Relaxed structures from a DFT study of the etch step *GaF + *N + HF(g) + H2O(g) → *GaF-F + *N-H + H2O(g) (HF splitting its H-F bond over GaF and N, with H2O as the proton's relay) on GaN(10-10), with one F on each top Ga and one H on each top N

They can include metastable forms and reference structures, such as a clean host or a free molecule. Learned potentials proposed many of the starting structures, and made any amorphous part.

A slab (F12Ga48H12N48), relaxed in r2SCAN+rVV10 with the first 60 atoms held:
120
Lattice="10.8451 0 0 -4.9375 9.0948 0 0 0 27.5" pbc="T T F"
F 1.775 0.061 6
F 4.566 1.577 6
F 7.358 3.093 6
F -0.695 4.609 6
F 2.098 6.124 6
F 4.889 7.641 6
H 8.356 1.256 6.646
H 0.303 2.772 6.646
H 3.095 4.287 6.646
H 5.887 5.803 6.646
H -2.166 7.319 6.646
H 0.626 8.835 6.646
Ga 1.409 0.735 7.594
N 8.537 0.923 7.599
Ga 4.201 2.25 7.594
N 0.484 2.439 7.599
Ga 6.993 3.766 7.594
N 3.276 3.954 7.599
Ga -1.06 5.282 7.594
N 6.068 5.47 7.599
Ga 1.732 6.798 7.594
N -1.985 6.986 7.599
Ga 4.524 8.314 7.594
N 0.807 8.502 7.599
Ga 6.811 0.772 8.478
N 3.098 0.953 8.52
Ga -1.242 2.288 8.478
N 5.89 2.469 8.52
Ga 1.55 3.803 8.478
N -2.163 3.984 8.52
Ga 4.343 5.319 8.478
N 0.629 5.5 8.52
Ga -3.711 6.835 8.478
N 3.421 7.016 8.52
Ga -0.918 8.351 8.478
N -4.632 8.532 8.52
Ga 0 0 10.345
N 7.122 0.199 10.312
Ga 2.792 1.516 10.345
N -0.931 1.714 10.311
Ga 5.585 3.031 10.345
N 1.862 3.23 10.311
Ga -2.469 4.547 10.345
N 4.654 4.746 10.312
Ga 0.324 6.063 10.345
N -3.399 6.262 10.312
Ga 3.116 7.579 10.345
N -0.607 7.778 10.311
Ga 5.423 0 11.237
Ga 8.214 1.516 11.238
Ga 0.162 3.032 11.237
Ga 2.954 4.548 11.237
Ga 5.746 6.063 11.238
Ga -2.307 7.579 11.237
N 1.7 0.198 11.264
N 4.492 1.714 11.264
N 7.284 3.23 11.265
N -0.769 4.745 11.264
N 2.024 6.261 11.264
N 4.816 7.777 11.264
Ga 1.396 0.758 13.096
N 8.519 0.955 13.068
Ga 4.188 2.274 13.096
N 0.466 2.471 13.068
Ga 6.98 3.79 13.097
N 3.258 3.987 13.068
Ga -1.073 5.306 13.096
N 6.05 5.503 13.069
Ga 1.719 6.822 13.096
N -2.003 7.018 13.068
Ga 4.511 8.337 13.096
N 0.789 8.534 13.068
Ga 6.818 0.758 13.986
N 3.096 0.956 14.021
Ga -1.234 2.274 13.986
N 5.888 2.472 14.022
Ga 1.558 3.79 13.986
N -2.165 3.987 14.022
Ga 4.35 5.306 13.986
N 0.627 5.503 14.022
Ga -3.703 6.822 13.986
N 3.42 7.019 14.021
Ga -0.911 8.337 13.986
N -4.633 8.535 14.021
N 7.124 0.195 15.81
N -0.929 1.711 15.809
N 1.864 3.226 15.809
N 4.656 4.742 15.809
N -3.397 6.258 15.81
N -0.605 7.774 15.809
Ga -0.008 0.015 15.854
Ga 2.784 1.53 15.854
Ga 5.576 3.046 15.854
Ga -2.477 4.562 15.854
Ga 0.316 6.078 15.854
Ga 3.108 7.594 15.854
N 1.718 0.165 16.731
Ga 8.227 1.494 16.735
N 4.51 1.681 16.732
Ga 0.174 3.009 16.734
N 7.302 3.197 16.732
Ga 2.966 4.525 16.734
N -0.751 4.712 16.731
Ga 5.758 6.041 16.734
N 2.042 6.228 16.731
Ga -2.295 7.557 16.734
N 4.833 7.744 16.731
Ga 0.497 9.072 16.734
H 1.538 0.497 17.685
H 4.329 2.013 17.685
H 7.121 3.531 17.685
H -0.931 5.044 17.685
H 1.861 6.561 17.685
H 4.652 8.078 17.684
F 8.593 0.82 18.328
F 0.54 2.336 18.328
F 3.332 3.851 18.327
F 6.124 5.366 18.327
F -1.929 6.883 18.328
F 0.863 8.398 18.327

A slab (F13Ga48H15N48O), relaxed in r2SCAN+rVV10 with the first 60 atoms held:
125
Lattice="10.8451 0 0 -4.9375 9.0948 0 0 0 27.5" pbc="T T F"
F 1.775 0.061 6
F 4.566 1.577 6
F 7.358 3.093 6
F -0.695 4.609 6
F 2.098 6.124 6
F 4.889 7.641 6
H 8.356 1.256 6.646
H 0.303 2.772 6.646
H 3.095 4.287 6.646
H 5.887 5.803 6.646
H -2.166 7.319 6.646
H 0.626 8.835 6.646
Ga 1.409 0.735 7.594
N 8.537 0.923 7.599
Ga 4.201 2.25 7.594
N 0.484 2.439 7.599
Ga 6.993 3.766 7.594
N 3.276 3.954 7.599
Ga -1.06 5.282 7.594
N 6.068 5.47 7.599
Ga 1.732 6.798 7.594
N -1.985 6.986 7.599
Ga 4.524 8.314 7.594
N 0.807 8.502 7.599
Ga 6.811 0.772 8.478
N 3.098 0.953 8.52
Ga -1.242 2.288 8.478
N 5.89 2.469 8.52
Ga 1.55 3.803 8.478
N -2.163 3.984 8.52
Ga 4.343 5.319 8.478
N 0.629 5.5 8.52
Ga -3.711 6.835 8.478
N 3.421 7.016 8.52
Ga -0.918 8.351 8.478
N -4.632 8.532 8.52
Ga 0 0 10.345
N 7.122 0.199 10.312
Ga 2.792 1.516 10.345
N -0.931 1.714 10.311
Ga 5.585 3.031 10.345
N 1.862 3.23 10.311
Ga -2.469 4.547 10.345
N 4.654 4.746 10.312
Ga 0.324 6.063 10.345
N -3.399 6.262 10.312
Ga 3.116 7.579 10.345
N -0.607 7.778 10.311
Ga 5.423 0 11.237
Ga 8.214 1.516 11.238
Ga 0.162 3.032 11.237
Ga 2.954 4.548 11.237
Ga 5.746 6.063 11.238
Ga -2.307 7.579 11.237
N 1.7 0.198 11.264
N 4.492 1.714 11.264
N 7.284 3.23 11.265
N -0.769 4.745 11.264
N 2.024 6.261 11.264
N 4.816 7.777 11.264
Ga 1.396 0.758 13.097
N 8.519 0.955 13.07
Ga 4.187 2.275 13.095
N 0.466 2.472 13.07
Ga 6.98 3.79 13.095
N 3.259 3.989 13.068
Ga -1.072 5.306 13.095
N 6.051 5.503 13.071
Ga 1.719 6.823 13.095
N -2.004 7.018 13.071
Ga 4.511 8.337 13.097
N 0.787 8.534 13.068
Ga 6.817 0.758 13.985
N 3.097 0.959 14.021
Ga -1.233 2.271 13.99
N 5.887 2.472 14.019
Ga 1.559 3.792 13.985
N -2.164 3.986 14.018
Ga 4.349 5.309 13.986
N 0.628 5.505 14.018
Ga -3.704 6.824 13.988
N 3.417 7.02 14.021
Ga -0.913 8.34 13.986
N -4.633 8.535 14.019
N 7.118 0.194 15.809
N -0.925 1.704 15.816
Ga 5.575 3.049 15.848
N 1.867 3.232 15.808
Ga -2.476 4.562 15.846
N 4.657 4.746 15.811
Ga 0.314 6.08 15.848
N -3.397 6.258 15.822
N -0.609 7.774 15.812
Ga -0.003 0.006 15.859
Ga 2.786 1.536 15.856
Ga 3.102 7.596 15.856
N 1.728 0.174 16.717
Ga 8.226 1.491 16.731
N 4.513 1.687 16.732
Ga 0.176 3.009 16.731
N 7.303 3.198 16.715
Ga 2.964 4.529 16.735
N -0.752 4.712 16.715
Ga 5.751 6.053 16.729
N 2.035 6.229 16.732
Ga -2.301 7.569 16.729
N 4.821 7.741 16.717
Ga 0.495 9.076 16.735
H 1.508 0.429 17.688
H 4.331 2.021 17.684
H 7.126 3.509 17.674
H -0.917 5.031 17.674
H 1.855 6.563 17.684
H 4.726 8.065 17.688
F 3.366 3.879 18.331
F 6.116 5.334 18.331
F -1.897 6.869 18.33
F 0.82 8.386 18.332
F 8.509 0.873 18.355
F 0.539 2.438 18.356
F -4.554 8.395 18.981
H -4.205 7.75 19.668
H 6.745 5.958 20.028
H -2.764 6.678 20.025
O -3.638 6.702 20.445

A slab (F13Ga48H15N48O), relaxed in r2SCAN+rVV10 with the first 60 atoms held:
125
Lattice="10.8451 0 0 -4.9375 9.0948 0 0 0 27.5" pbc="T T F"
F 1.775 0.061 6
F 4.566 1.577 6
F 7.358 3.093 6
F -0.695 4.609 6
F 2.098 6.124 6
F 4.889 7.641 6
H 8.356 1.256 6.646
H 0.303 2.772 6.646
H 3.095 4.287 6.646
H 5.887 5.803 6.646
H -2.166 7.319 6.646
H 0.626 8.835 6.646
Ga 1.409 0.735 7.594
N 8.537 0.923 7.599
Ga 4.201 2.25 7.594
N 0.484 2.439 7.599
Ga 6.993 3.766 7.594
N 3.276 3.954 7.599
Ga -1.06 5.282 7.594
N 6.068 5.47 7.599
Ga 1.732 6.798 7.594
N -1.985 6.986 7.599
Ga 4.524 8.314 7.594
N 0.807 8.502 7.599
Ga 6.811 0.772 8.478
N 3.098 0.953 8.52
Ga -1.242 2.288 8.478
N 5.89 2.469 8.52
Ga 1.55 3.803 8.478
N -2.163 3.984 8.52
Ga 4.343 5.319 8.478
N 0.629 5.5 8.52
Ga -3.711 6.835 8.478
N 3.421 7.016 8.52
Ga -0.918 8.351 8.478
N -4.632 8.532 8.52
Ga 0 0 10.345
N 7.122 0.199 10.312
Ga 2.792 1.516 10.345
N -0.931 1.714 10.311
Ga 5.585 3.031 10.345
N 1.862 3.23 10.311
Ga -2.469 4.547 10.345
N 4.654 4.746 10.312
Ga 0.324 6.063 10.345
N -3.399 6.262 10.312
Ga 3.116 7.579 10.345
N -0.607 7.778 10.311
Ga 5.423 0 11.237
Ga 8.214 1.516 11.238
Ga 0.162 3.032 11.237
Ga 2.954 4.548 11.237
Ga 5.746 6.063 11.238
Ga -2.307 7.579 11.237
N 1.7 0.198 11.264
N 4.492 1.714 11.264
N 7.284 3.23 11.265
N -0.769 4.745 11.264
N 2.024 6.261 11.264
N 4.816 7.777 11.264
Ga 1.398 0.759 13.094
N 8.515 0.956 13.069
Ga 4.19 2.275 13.096
N 0.468 2.472 13.07
Ga 6.978 3.79 13.097
N 3.26 3.989 13.073
Ga -1.073 5.306 13.095
N 6.049 5.502 13.068
Ga 1.719 6.821 13.095
N -2 7.019 13.07
Ga 4.507 8.337 13.091
N 0.789 8.534 13.071
Ga 6.815 0.761 13.991
N 3.101 0.957 14.016
Ga -1.236 2.276 13.983
N 5.887 2.475 14.029
Ga 1.56 3.789 13.991
N 8.679 3.988 14.019
Ga 4.352 5.306 13.993
N 0.627 5.502 14.019
Ga -3.704 6.822 13.981
N 3.418 7.018 14.019
Ga -0.91 8.338 13.992
N 6.209 8.533 14.004
Ga 10.832 0.016 15.83
N 7.116 0.201 15.816
N 9.913 1.712 15.805
N 1.872 3.223 15.818
N 4.666 4.745 15.827
N 7.446 6.256 15.804
Ga 3.095 7.599 15.847
N -0.605 7.772 15.822
Ga 2.793 1.524 15.852
Ga 5.576 3.042 15.866
Ga -2.474 4.564 15.85
Ga 0.315 6.076 15.85
N 1.707 0.161 16.68
Ga 8.229 1.491 16.733
N 4.512 1.68 16.742
Ga 0.178 3.001 16.733
N 7.305 3.202 16.742
Ga 2.967 4.528 16.74
N -0.746 4.704 16.72
Ga 5.757 6.063 16.724
N 2.04 6.226 16.722
Ga -2.299 7.563 16.733
N 4.821 7.755 16.707
Ga 0.49 9.07 16.762
H 1.544 0.472 17.641
H 4.301 1.976 17.701
H 7.142 3.514 17.703
H -0.93 5.04 17.671
H 1.857 6.57 17.67
H 4.67 8.09 17.663
F 8.605 0.846 18.342
F 0.506 2.347 18.343
F -1.977 6.758 18.291
F 0.947 8.348 18.313
F 3.357 3.916 18.352
F 6.131 5.583 18.404
F 3.165 0.378 19.116
H 6.846 7.232 19.442
O -3.992 8.203 19.441
H -2.508 8.947 19.422
H 6.171 8.501 20.051

A slab (F13Ga48H15N48O), relaxed in r2SCAN+rVV10 with the first 60 atoms held:
125
Lattice="10.8451 0 0 -4.9375 9.0948 0 0 0 27.5" pbc="T T F"
F 1.775 0.061 6
F 4.566 1.577 6
F 7.358 3.093 6
F -0.695 4.609 6
F 2.098 6.124 6
F 4.889 7.641 6
H 8.356 1.256 6.646
H 0.303 2.772 6.646
H 3.095 4.287 6.646
H 5.887 5.803 6.646
H -2.166 7.319 6.646
H 0.626 8.835 6.646
Ga 1.409 0.735 7.594
N 8.537 0.923 7.599
Ga 4.201 2.25 7.594
N 0.484 2.439 7.599
Ga 6.993 3.766 7.594
N 3.276 3.954 7.599
Ga -1.06 5.282 7.594
N 6.068 5.47 7.599
Ga 1.732 6.798 7.594
N -1.985 6.986 7.599
Ga 4.524 8.314 7.594
N 0.807 8.502 7.599
Ga 6.811 0.772 8.478
N 3.098 0.953 8.52
Ga -1.242 2.288 8.478
N 5.89 2.469 8.52
Ga 1.55 3.803 8.478
N -2.163 3.984 8.52
Ga 4.343 5.319 8.478
N 0.629 5.5 8.52
Ga -3.711 6.835 8.478
N 3.421 7.016 8.52
Ga -0.918 8.351 8.478
N -4.632 8.532 8.52
Ga 0 0 10.345
N 7.122 0.199 10.312
Ga 2.792 1.516 10.345
N -0.931 1.714 10.311
Ga 5.585 3.031 10.345
N 1.862 3.23 10.311
Ga -2.469 4.547 10.345
N 4.654 4.746 10.312
Ga 0.324 6.063 10.345
N -3.399 6.262 10.312
Ga 3.116 7.579 10.345
N -0.607 7.778 10.311
Ga 5.423 0 11.237
Ga 8.214 1.516 11.238
Ga 0.162 3.032 11.237
Ga 2.954 4.548 11.237
Ga 5.746 6.063 11.238
Ga -2.307 7.579 11.237
N 1.7 0.198 11.264
N 4.492 1.714 11.264
N 7.284 3.23 11.265
N -0.769 4.745 11.264
N 2.024 6.261 11.264
N 4.816 7.777 11.264
Ga 1.397 0.758 13.097
N 8.519 0.955 13.069
Ga 4.187 2.275 13.095
N 0.466 2.471 13.069
Ga 6.98 3.79 13.095
N 3.26 3.989 13.068
Ga -1.073 5.306 13.095
N 6.052 5.503 13.071
Ga 1.719 6.822 13.094
N -2.004 7.018 13.071
Ga 4.511 8.337 13.097
N 0.787 8.534 13.068
Ga 6.817 0.758 13.985
N 3.098 0.958 14.02
Ga -1.232 2.271 13.99
N 5.887 2.472 14.018
Ga 1.559 3.791 13.985
N -2.164 3.986 14.018
Ga 4.349 5.308 13.987
N 0.628 5.504 14.018
Ga -3.704 6.823 13.99
N 3.417 7.019 14.02
Ga -0.913 8.339 13.987
N -4.633 8.534 14.019
N 7.118 0.194 15.808
N -0.924 1.703 15.815
Ga 5.576 3.048 15.848
N 1.868 3.231 15.808
Ga -2.476 4.561 15.846
N 4.658 4.746 15.813
Ga 0.314 6.079 15.848
N -3.397 6.258 15.824
N -0.61 7.773 15.812
Ga -0.003 0.004 15.859
Ga 2.787 1.536 15.854
Ga 3.102 7.595 15.854
N 1.729 0.174 16.717
Ga 8.227 1.489 16.731
N 4.513 1.686 16.731
Ga 0.177 3.006 16.731
N 7.304 3.195 16.715
Ga 2.965 4.529 16.734
N -0.75 4.71 16.715
Ga 5.752 6.052 16.734
N 2.035 6.229 16.73
Ga -2.301 7.568 16.733
N 4.82 7.74 16.716
Ga 0.495 9.075 16.734
H 1.511 0.435 17.686
H 4.331 2.018 17.684
H 7.125 3.511 17.673
H -0.916 5.032 17.673
H 1.855 6.562 17.683
H 4.72 8.064 17.686
F 3.36 3.883 18.334
F 6.122 5.319 18.329
F -1.885 6.859 18.329
F 0.821 8.391 18.333
F 8.518 0.866 18.352
F 0.54 2.422 18.352
F 6.321 8.328 18.966
H -4.177 7.696 19.665
H -2.736 6.633 20.019
H 6.773 5.91 20.075
O -3.599 6.664 20.46

A slab (F13Ga48H13N48), relaxed in r2SCAN+rVV10 with the first 60 atoms held:
122
Lattice="10.8451 0 0 -4.9375 9.0948 0 0 0 27.5" pbc="T T F"
F 1.775 0.061 6
F 4.566 1.577 6
F 7.358 3.093 6
F -0.695 4.609 6
F 2.098 6.124 6
F 4.889 7.641 6
H 8.356 1.256 6.646
H 0.303 2.772 6.646
H 3.095 4.287 6.646
H 5.887 5.803 6.646
H -2.166 7.319 6.646
H 0.626 8.835 6.646
Ga 1.409 0.735 7.594
N 8.537 0.923 7.599
Ga 4.201 2.25 7.594
N 0.484 2.439 7.599
Ga 6.993 3.766 7.594
N 3.276 3.954 7.599
Ga -1.06 5.282 7.594
N 6.068 5.47 7.599
Ga 1.732 6.798 7.594
N -1.985 6.986 7.599
Ga 4.524 8.314 7.594
N 0.807 8.502 7.599
Ga 6.811 0.772 8.478
N 3.098 0.953 8.52
Ga -1.242 2.288 8.478
N 5.89 2.469 8.52
Ga 1.55 3.803 8.478
N -2.163 3.984 8.52
Ga 4.343 5.319 8.478
N 0.629 5.5 8.52
Ga -3.711 6.835 8.478
N 3.421 7.016 8.52
Ga -0.918 8.351 8.478
N -4.632 8.532 8.52
Ga 0 0 10.345
N 7.122 0.199 10.312
Ga 2.792 1.516 10.345
N -0.931 1.714 10.311
Ga 5.585 3.031 10.345
N 1.862 3.23 10.311
Ga -2.469 4.547 10.345
N 4.654 4.746 10.312
Ga 0.324 6.063 10.345
N -3.399 6.262 10.312
Ga 3.116 7.579 10.345
N -0.607 7.778 10.311
Ga 5.423 0 11.237
Ga 8.214 1.516 11.238
Ga 0.162 3.032 11.237
Ga 2.954 4.548 11.237
Ga 5.746 6.063 11.238
Ga -2.307 7.579 11.237
N 1.7 0.198 11.264
N 4.492 1.714 11.264
N 7.284 3.23 11.265
N -0.769 4.745 11.264
N 2.024 6.261 11.264
N 4.816 7.777 11.264
N 0.805 8.536 13.049
Ga 1.387 0.751 13.098
N 8.526 0.96 13.064
Ga 4.189 2.275 13.095
N 0.456 2.463 13.062
Ga 6.977 3.801 13.101
N 3.26 3.98 13.057
Ga -1.076 5.306 13.098
N 6.062 5.522 13.094
Ga 1.722 6.817 13.086
N -2.016 7.016 13.092
Ga 4.513 8.336 13.096
Ga -0.9 8.352 13.928
Ga 6.826 0.764 13.976
N 3.094 0.947 14.018
Ga 9.599 2.29 13.986
N 5.888 2.469 14.013
Ga 1.564 3.767 13.971
N -2.177 4.013 14.045
Ga 4.344 5.305 13.979
N 0.641 5.482 13.997
N 3.414 7.017 14.008
N 6.21 8.533 14.034
Ga -3.699 6.829 14.08
N -0.407 7.798 15.702
Ga 10.796 0.014 15.85
N 7.149 0.204 15.79
N 9.909 1.715 15.796
Ga 5.574 3.04 15.848
N 1.852 3.186 15.789
N 4.612 4.707 15.782
Ga 0.364 6.03 15.827
Ga 3.088 7.585 15.838
Ga 2.785 1.487 15.858
Ga -2.492 4.595 15.89
N 7.395 6.28 15.964
H -1.257 7.65 16.224
Ga 8.236 1.497 16.729
N 4.512 1.664 16.736
Ga 0.166 3.004 16.715
N 7.306 3.184 16.715
Ga 2.948 4.475 16.728
N -0.74 4.717 16.713
N 2.058 6.197 16.727
N 4.788 7.723 16.712
Ga 5.501 0.009 16.761
N 1.648 0.228 16.805
Ga 5.64 5.977 16.822
Ga -2.987 7.528 17.421
H 1.386 0.738 17.663
H 4.322 2.01 17.683
H 7.077 3.501 17.663
H -0.864 5.06 17.669
H 1.867 6.533 17.676
H 4.634 8.065 17.667
F -1.436 7.075 18.15
F 5.857 4.918 18.242
F 8.62 0.838 18.321
F 0.492 2.367 18.334
F 3.206 3.755 18.319
F 1.009 8.434 18.328
F 6.606 7.354 18.659

A slab (F13Ga48H13N48), relaxed in r2SCAN+rVV10 with the first 60 atoms held:
122
Lattice="10.8451 0 0 -4.9375 9.0948 0 0 0 27.5" pbc="T T F"
F 1.775 0.061 6
F 4.566 1.578 6.001
F 7.358 3.093 6.001
F -0.695 4.609 6
F 2.098 6.124 6
F 4.89 7.641 6
H 8.356 1.256 6.646
H 0.303 2.772 6.646
H 3.095 4.287 6.646
H 5.887 5.803 6.646
H -2.166 7.319 6.646
H 0.626 8.835 6.646
Ga 1.409 0.734 7.594
N 8.537 0.923 7.599
Ga 4.201 2.25 7.594
N 0.484 2.439 7.599
Ga 6.993 3.766 7.594
N 3.276 3.954 7.599
Ga -1.06 5.282 7.594
N 6.068 5.47 7.599
Ga 1.732 6.798 7.594
N -1.985 6.986 7.599
Ga 4.524 8.314 7.594
N 0.807 8.502 7.599
Ga 6.811 0.772 8.478
N 3.098 0.953 8.52
Ga -1.242 2.288 8.478
N 5.89 2.469 8.52
Ga 1.55 3.803 8.478
N -2.163 3.984 8.52
Ga 4.343 5.319 8.478
N 0.629 5.5 8.52
Ga -3.71 6.835 8.478
N 3.421 7.016 8.52
Ga -0.918 8.351 8.478
N -4.632 8.532 8.52
Ga 0 0 10.344
N 7.122 0.198 10.312
Ga 2.792 1.516 10.345
N -0.931 1.714 10.311
Ga 5.585 3.032 10.345
N 1.862 3.23 10.311
Ga -2.469 4.547 10.345
N 4.654 4.746 10.312
Ga 0.324 6.063 10.344
N -3.399 6.262 10.312
Ga 3.116 7.579 10.344
N -0.607 7.778 10.311
Ga 5.423 0 11.237
Ga 8.214 1.516 11.238
Ga 0.162 3.032 11.237
Ga 2.954 4.548 11.237
Ga 5.746 6.063 11.238
Ga -2.307 7.579 11.237
N 1.7 0.198 11.264
N 4.492 1.714 11.264
N 7.284 3.23 11.265
N -0.769 4.745 11.264
N 2.023 6.261 11.264
N 4.816 7.777 11.264
N 0.806 8.536 13.049
Ga 1.387 0.752 13.098
N 8.526 0.96 13.064
Ga 4.19 2.275 13.095
N 0.456 2.463 13.062
Ga 6.977 3.801 13.102
N 3.26 3.98 13.057
Ga -1.076 5.305 13.099
N 6.062 5.521 13.094
Ga 1.722 6.817 13.087
N -2.016 7.016 13.092
Ga 4.513 8.336 13.096
Ga -0.9 8.352 13.928
Ga 6.826 0.763 13.976
N 3.094 0.948 14.017
Ga 9.599 2.29 13.986
N 5.888 2.468 14.013
Ga 1.564 3.768 13.972
N -2.177 4.013 14.045
Ga 4.343 5.304 13.978
N 0.64 5.482 13.998
N 3.414 7.017 14.008
N 6.21 8.533 14.034
Ga -3.699 6.83 14.079
N -0.407 7.798 15.702
N 7.149 0.204 15.79
N 9.909 1.714 15.796
Ga 5.574 3.039 15.848
N 1.852 3.186 15.789
N 4.611 4.706 15.781
Ga 0.363 6.03 15.828
Ga 3.089 7.584 15.838
Ga 10.797 0.013 15.85
Ga 2.785 1.487 15.859
Ga -2.493 4.595 15.891
N 7.395 6.279 15.963
H -1.258 7.656 16.224
Ga 8.236 1.497 16.73
N 4.512 1.664 16.736
Ga 0.166 3.003 16.716
N 7.306 3.183 16.714
Ga 2.947 4.476 16.728
N -0.74 4.717 16.713
N 2.057 6.197 16.726
N 4.788 7.722 16.713
Ga 5.502 0.009 16.76
N 1.649 0.226 16.804
Ga 5.639 5.975 16.818
Ga -2.988 7.525 17.421
H 1.387 0.736 17.663
H 4.323 2.01 17.683
H 7.077 3.501 17.663
H -0.865 5.06 17.669
H 1.867 6.534 17.676
H 4.636 8.062 17.669
F -1.437 7.073 18.149
F 5.861 4.924 18.241
F 8.62 0.839 18.321
F 0.494 2.364 18.333
F 3.208 3.758 18.32
F 1.009 8.432 18.327
F 6.607 7.362 18.663

A slab (F13Ga48H13N48), relaxed in r2SCAN+rVV10 with the first 60 atoms held:
122
Lattice="10.8451 0 0 -4.9375 9.0948 0 0 0 27.5" pbc="T T F"
F 1.775 0.061 6
F 4.566 1.577 6
F 7.358 3.093 6
F -0.695 4.609 6
F 2.098 6.124 6
F 4.889 7.641 6
H 8.356 1.256 6.646
H 0.303 2.772 6.646
H 3.095 4.287 6.646
H 5.887 5.803 6.646
H -2.166 7.319 6.646
H 0.626 8.835 6.646
Ga 1.409 0.735 7.594
N 8.537 0.923 7.599
Ga 4.201 2.25 7.594
N 0.484 2.439 7.599
Ga 6.993 3.766 7.594
N 3.276 3.954 7.599
Ga -1.06 5.282 7.594
N 6.068 5.47 7.599
Ga 1.732 6.798 7.594
N -1.985 6.986 7.599
Ga 4.524 8.314 7.594
N 0.807 8.502 7.599
Ga 6.811 0.772 8.478
N 3.098 0.953 8.52
Ga -1.242 2.288 8.478
N 5.89 2.469 8.52
Ga 1.55 3.803 8.478
N -2.163 3.984 8.52
Ga 4.343 5.319 8.478
N 0.629 5.5 8.52
Ga -3.711 6.835 8.478
N 3.421 7.016 8.52
Ga -0.918 8.351 8.478
N -4.632 8.532 8.52
Ga 0 0 10.345
N 7.122 0.199 10.312
Ga 2.792 1.516 10.345
N -0.931 1.714 10.311
Ga 5.585 3.031 10.345
N 1.862 3.23 10.311
Ga -2.469 4.547 10.345
N 4.654 4.746 10.312
Ga 0.324 6.063 10.345
N -3.399 6.262 10.312
Ga 3.116 7.579 10.345
N -0.607 7.778 10.311
Ga 5.423 0 11.237
Ga 8.214 1.516 11.238
Ga 0.162 3.032 11.237
Ga 2.954 4.548 11.237
Ga 5.746 6.063 11.238
Ga -2.307 7.579 11.237
N 1.7 0.198 11.264
N 4.492 1.714 11.264
N 7.284 3.23 11.265
N -0.769 4.745 11.264
N 2.024 6.261 11.264
N 4.816 7.777 11.264
N 6.04 5.49 13.049
Ga 1.407 0.762 13.098
N 8.523 0.95 13.057
Ga 4.189 2.272 13.096
N 0.478 2.475 13.062
Ga 6.983 3.785 13.087
N 3.251 3.984 13.064
Ga -1.07 5.308 13.099
Ga 1.712 6.83 13.1
N -1.993 7.028 13.092
Ga 4.51 8.337 13.095
N 0.768 8.535 13.093
Ga 7.123 6.82 13.927
Ga 6.823 0.763 13.979
N 3.099 0.956 14.034
Ga -1.219 2.257 13.972
N 5.893 2.475 14.008
Ga 1.551 3.808 13.986
N 8.691 3.965 13.998
Ga 4.341 5.303 13.976
N 0.613 5.527 14.044
N 3.422 7.018 14.013
N -4.625 8.532 14.017
Ga -0.919 8.338 14.079
N 7.319 6.107 15.702
N 7.177 0.213 15.783
Ga 2.808 1.562 15.85
N -0.888 1.698 15.789
Ga 5.595 3.057 15.838
N 1.865 3.234 15.796
Ga 8.382 4.498 15.829
N 4.635 4.728 15.79
Ga 3.112 7.593 15.848
Ga 0.297 6.108 15.89
Ga -4.91 9.085 15.858
N -0.594 7.83 15.963
H -2.941 6.748 16.216
Ga 8.278 1.483 16.728
N 4.553 1.708 16.711
Ga 0.184 3.012 16.715
N 7.32 3.168 16.727
Ga 2.958 4.519 16.729
N -0.759 4.705 16.712
N 2.051 6.217 16.714
N 4.845 7.735 16.735
Ga 5.552 0.042 16.825
N 1.705 0.254 16.805
Ga 5.693 6.004 16.76
Ga -1.892 8.116 17.422
H 1.419 0.754 17.663
H 4.349 2.023 17.666
H 7.141 3.51 17.678
H -0.979 4.999 17.668
H 1.909 6.582 17.662
H 4.659 8.083 17.683
F -2.344 6.57 18.157
F 1.393 8.376 18.239
F 8.74 0.876 18.32
F 0.545 2.391 18.333
F 3.305 3.835 18.32
F 6.019 5.278 18.331
F -1.056 9.075 18.655
